Relaxed structures: NbPt12Zn3

In NbPt12Zn3, one Pt atom in 24 (site 2 of 5) was replaced by Co or Ga. All runs used one cell of 32 atoms, in which the atoms and the lattice relaxed.

NbPt12Zn3 (P4/mmm), relaxed in r2SCAN+rVV10:
{"group": "P4/mmm", "cell": {"a": 3.909, "c": 15.517}, "sites": [["Nb", "1a", 0, 0, 0], ["Pt", "1c", 0.5, 0.5, 0], ["Pt", "1d", 0.5, 0.5, 0.5], ["Pt", "2h", 0.5, 0.5, 0.2513], ["Pt", "4i", 0, 0.5, 0.1256], ["Pt", "4i", 0, 0.5, 0.3764], ["Zn", "1b", 0, 0, 0.5], ["Zn", "2g", 0, 0, 0.2559]]}

Co substituting for Pt (site 2 of 5) in NbPt12Zn3 (P4/mmm), 1 in 24, spin-polarized, relaxed in r2SCAN:
{"group": "I4/mmm", "cell": {"a": 5.558, "c": 30.884}, "sites": [["Co", "2b", 0, 0, 0.5], ["Nb", "4d", 0, 0.5, 0.25], ["Pt", "2a", 0, 0, 0], ["Pt", "4e", 0, 0, 0.1237], ["Pt", "4e", 0, 0, 0.2502], ["Pt", "4e", 0, 0, 0.3763], ["Pt", "16m", 0.247, 0.247, 0.4398], ["Pt", "16m", 0.2498, 0.2498, 0.187], ["Zn", "4c", 0, 0.5, 0], ["Zn", "8g", 0, 0.5, 0.121]]}

Co substituting for Pt (site 2 of 5) in NbPt12Zn3 (P4/mmm), 1 in 24, spin-polarized, relaxed in PBEsol:
{"group": "I4/mmm", "cell": {"a": 5.514, "c": 30.807}, "sites": [["Co", "2b", 0, 0, 0.5], ["Nb", "4d", 0, 0.5, 0.25], ["Pt", "2a", 0, 0, 0], ["Pt", "4e", 0, 0, 0.1236], ["Pt", "4e", 0, 0, 0.2502], ["Pt", "4e", 0, 0, 0.3763], ["Pt", "16m", 0.247, 0.247, 0.4399], ["Pt", "16m", 0.2499, 0.2499, 0.1869], ["Zn", "4c", 0, 0.5, 0], ["Zn", "8g", 0, 0.5, 0.1211]]}

Co substituting for Pt (site 2 of 5) in NbPt12Zn3 (P4/mmm), 1 in 24, spin-polarized, relaxed in r2SCAN+rVV10:
{"group": "I4/mmm", "cell": {"a": 5.537, "c": 30.764}, "sites": [["Co", "2b", 0, 0, 0.5], ["Nb", "4d", 0, 0.5, 0.25], ["Pt", "2a", 0, 0, 0], ["Pt", "4e", 0, 0, 0.1236], ["Pt", "4e", 0, 0, 0.2502], ["Pt", "4e", 0, 0, 0.3764], ["Pt", "16m", 0.247, 0.247, 0.4398], ["Pt", "16m", 0.2498, 0.2498, 0.1868], ["Zn", "4c", 0, 0.5, 0], ["Zn", "8g", 0, 0.5, 0.1211]]}

Ga substituting for Pt (site 2 of 5) in NbPt12Zn3 (P4/mmm), 1 in 24, relaxed in r2SCAN:
{"group": "I4/mmm", "cell": {"a": 5.58, "c": 30.734}, "sites": [["Ga", "2b", 0, 0, 0.5], ["Nb", "4d", 0, 0.5, 0.25], ["Pt", "2a", 0, 0, 0], ["Pt", "4e", 0, 0, 0.1239], ["Pt", "4e", 0, 0, 0.2502], ["Pt", "4e", 0, 0, 0.3763], ["Pt", "16m", 0.2476, 0.2476, 0.4398], ["Pt", "16m", 0.2498, 0.2498, 0.187], ["Zn", "4c", 0, 0.5, 0], ["Zn", "8g", 0, 0.5, 0.121]]}

Ga substituting for Pt (site 2 of 5) in NbPt12Zn3 (P4/mmm), 1 in 24, relaxed in PBEsol:
{"group": "I4/mmm", "cell": {"a": 5.547, "c": 30.618}, "sites": [["Ga", "2b", 0, 0, 0.5], ["Nb", "4d", 0, 0.5, 0.25], ["Pt", "2a", 0, 0, 0], ["Pt", "4e", 0, 0, 0.1239], ["Pt", "4e", 0, 0, 0.2502], ["Pt", "4e", 0, 0, 0.3763], ["Pt", "16m", 0.2478, 0.2478, 0.4396], ["Pt", "16m", 0.2499, 0.2499, 0.187], ["Zn", "4c", 0, 0.5, 0], ["Zn", "8g", 0, 0.5, 0.1212]]}

Ga substituting for Pt (site 2 of 5) in NbPt12Zn3 (P4/mmm), 1 in 24, relaxed in r2SCAN+rVV10:
{"group": "I4/mmm", "cell": {"a": 5.559, "c": 30.626}, "sites": [["Ga", "2b", 0, 0, 0.5], ["Nb", "4d", 0, 0.5, 0.25], ["Pt", "2a", 0, 0, 0], ["Pt", "4e", 0, 0, 0.1238], ["Pt", "4e", 0, 0, 0.2502], ["Pt", "4e", 0, 0, 0.3764], ["Pt", "16m", 0.2476, 0.2476, 0.4397], ["Pt", "16m", 0.2498, 0.2498, 0.1869], ["Zn", "4c", 0, 0.5, 0], ["Zn", "8g", 0, 0.5, 0.1211]]}
